Relaxed surfaces of CsP2Th2As (P-3m1)

Miller indices refer to the conventional cell with roughly a = 4.3 Å, c = 11.8 Å. A slab's termination, or an adsorbate's site, needn't be the most stable one. Unless it was free, the lattice is the bulk crystal's, which may come from another functional.

A (0001) slab (2 As, 2 Cs, 4 P and 4 Th atoms), relaxed in r2SCAN+rVV10:
12
Lattice="4.292 0 0 0 7.4339 0 0 0 28.1571" pbc="T T F"
Cs 0 0.033 8.511
P 2.146 6.223 10.842
P 0 2.446 10.893
Th 2.146 1.251 12.245
Th 0 4.937 12.175
As 2.146 3.75 14.059
As 0 7.401 14.098
Th 0 2.466 15.912
Th 2.146 6.214 15.982
P 2.146 1.271 17.264
P 0 4.927 17.315
Cs 2.146 3.683 19.646

A (0001) slab (1 As, 1 Cs, 2 P and 2 Th atoms), relaxed in r2SCAN+rVV10 with the first 3 atoms held:
6
Lattice="4.292 0 0 -2.146 3.7169 0 0 0 25.4815" pbc="T T F"
P 0 2.478 10.866
Th 2.146 1.239 12.212
As 0 0 14.079
Cs 0 0 8.471
Th 0 2.478 16.023
P 2.146 1.239 17.217
